Relaxed structures: Pb2CdO2I2

In Pb2CdO2I2, every Pb atom was replaced by Ge, Sr or Sn. Each began in the structure of Pb2CdO2I2, and the atoms and the lattice relaxed within its symmetry.

Pb2CdO2I2 (C2/m), relaxed in rVV10 (our DFT code):
{"group": "C2/m", "cell": {"a": 12.677, "b": 4.087, "c": 8.416, "beta": 122.3}, "sites": [["Cd", "2a", 0, 0, 0], ["I", "4i", 0.0722, 0.5, 0.3265], ["O", "4i", 0.1908, 0, 0.062], ["Pb", "4i", 0.1938, 0, 0.7844]]}

Pb2CdO2I2 (C2/m), relaxed in LDA (VASP):
{"group": "C2/m", "cell": {"a": 12.344, "b": 3.962, "c": 8.156, "beta": 122.56}, "sites": [["Cd", "2a", 0, 0, 0], ["I", "4i", 0.0718, 0.5, 0.3227], ["O", "4i", 0.1929, 0, 0.0634], ["Pb", "4i", 0.1916, 0, 0.7813]]}

Pb2CdO2I2 (C2/m), relaxed in vdW-DF3-opt2 (Quantum ESPRESSO):
{"group": "C2/m", "cell": {"a": 12.512, "b": 4.032, "c": 8.342, "beta": 122.34}, "sites": [["Cd", "2a", 0, 0, 0], ["I", "4i", 0.0715, 0.5, 0.3233], ["O", "4i", 0.1916, 0, 0.0622], ["Pb", "4i", 0.1933, 0, 0.7854]]}

Pb2CdO2I2 (C2/m), relaxed in vdW-DF-cx (SIESTA):
{"group": "C2/m", "cell": {"a": 12.469, "b": 4.035, "c": 8.274, "beta": 123.06}, "sites": [["Cd", "2a", 0, 0, 0], ["I", "4i", 0.0742, 0.5, 0.3287], ["O", "4i", 0.1923, 0, 0.0647], ["Pb", "4i", 0.1895, 0, 0.778]]}

Ge2CdO2I2 (C2/m), unstable to distortion according to a learned potential, relaxed in rVV10 (our DFT code):
{"group": "C2/m", "cell": {"a": 12.597, "b": 3.895, "c": 8.126, "beta": 123.1}, "sites": [["Cd", "2a", 0, 0, 0], ["Ge", "4i", 0.1952, 0, 0.8139], ["I", "4i", 0.0738, 0.5, 0.3242], ["O", "4i", 0.2058, 0, 0.0614]]}

Ge2CdO2I2 (C2/m), unstable to distortion according to a learned potential, relaxed in vdW-DF3-opt2 (Quantum ESPRESSO):
{"group": "C2/m", "cell": {"a": 12.422, "b": 3.827, "c": 8.074, "beta": 123.28}, "sites": [["Cd", "2a", 0, 0, 0], ["Ge", "4i", 0.1945, 0, 0.8151], ["I", "4i", 0.0723, 0.5, 0.3213], ["O", "4i", 0.2072, 0, 0.0623]]}

Sr2CdO2I2 (C2/m), relaxed in rVV10 (our DFT code):
{"group": "C2/m", "cell": {"a": 12.466, "b": 4.183, "c": 8.419, "beta": 123.23}, "sites": [["Cd", "2a", 0, 0, 0], ["I", "4i", 0.0766, 0.5, 0.3551], ["O", "4i", 0.1876, 0, 0.0685], ["Sr", "4i", 0.1997, 0, 0.7865]]}

Sr2CdO2I2 (C2/m), relaxed in vdW-DF3-opt2 (Quantum ESPRESSO):
{"group": "C2/m", "cell": {"a": 12.327, "b": 4.145, "c": 8.332, "beta": 123.25}, "sites": [["Cd", "2a", 0, 0, 0], ["I", "4i", 0.0761, 0.5, 0.3539], ["O", "4i", 0.1875, 0, 0.0686], ["Sr", "4i", 0.1993, 0, 0.7861]]}

Sn2CdO2I2 (C2/m), relaxed in r2SCAN+rVV10 (our DFT code):
{"group": "C2/m", "cell": {"a": 12.643, "b": 3.894, "c": 8.428, "beta": 123.0}, "sites": [["Cd", "2a", 0, 0, 0], ["I", "4i", 0.0735, 0.5, 0.3086], ["O", "4i", 0.1993, 0, 0.0577], ["Sn", "4i", 0.1941, 0, 0.7997]]}

Sn2CdO2I2 (C2/m), relaxed in rVV10 (our DFT code):
{"group": "C2/m", "cell": {"a": 12.77, "b": 3.979, "c": 8.411, "beta": 122.67}, "sites": [["Cd", "2a", 0, 0, 0], ["I", "4i", 0.0734, 0.5, 0.3171], ["O", "4i", 0.1978, 0, 0.0597], ["Sn", "4i", 0.1942, 0, 0.7951]]}

Sn2CdO2I2 (C2/m), relaxed in LDA (VASP):
{"group": "C2/m", "cell": {"a": 12.365, "b": 3.858, "c": 8.161, "beta": 123.29}, "sites": [["Cd", "2a", 0, 0, 0], ["I", "4i", 0.0737, 0.5, 0.3166], ["O", "4i", 0.2001, 0, 0.0618], ["Sn", "4i", 0.191, 0, 0.7907]]}

Sn2CdO2I2 (C2/m), relaxed in vdW-DF-cx (SIESTA):
{"group": "C2/m", "cell": {"a": 12.464, "b": 3.942, "c": 8.269, "beta": 123.79}, "sites": [["Cd", "2a", 0, 0, 0], ["I", "4i", 0.0761, 0.5, 0.3215], ["O", "4i", 0.1991, 0, 0.0632], ["Sn", "4i", 0.1886, 0, 0.7869]]}

Sn2CdO2I2 (C2/m), held on the lattice of Pb2CdO2I2, relaxed in r2SCAN+rVV10 (our DFT code):
{"group": "C2/m", "cell": {"a": 12.536, "b": 4.02, "c": 8.35, "beta": 122.31}, "sites": [["Cd", "2a", 0, 0, 0], ["I", "4i", 0.0697, 0.5, 0.3055], ["O", "4i", 0.2005, 0, 0.0598], ["Sn", "4i", 0.1966, 0, 0.802]]}

Sn2CdO2I2 (C2/m), held on the lattice of Pb2CdO2I2, relaxed in rVV10 (our DFT code):
{"group": "C2/m", "cell": {"a": 12.675, "b": 4.089, "c": 8.417, "beta": 122.31}, "sites": [["Cd", "2a", 0, 0, 0], ["I", "4i", 0.0712, 0.5, 0.3134], ["O", "4i", 0.1989, 0, 0.061], ["Sn", "4i", 0.1957, 0, 0.7981]]}

Sn2CdO2I2 (C2/m), held on the lattice of Pb2CdO2I2, relaxed in vdW-DF3-opt2 (Quantum ESPRESSO):
{"group": "C2/m", "cell": {"a": 12.513, "b": 4.032, "c": 8.34, "beta": 122.34}, "sites": [["Cd", "2a", 0, 0, 0], ["I", "4i", 0.0701, 0.5, 0.31], ["O", "4i", 0.1998, 0, 0.0618], ["Sn", "4i", 0.1953, 0, 0.7985]]}
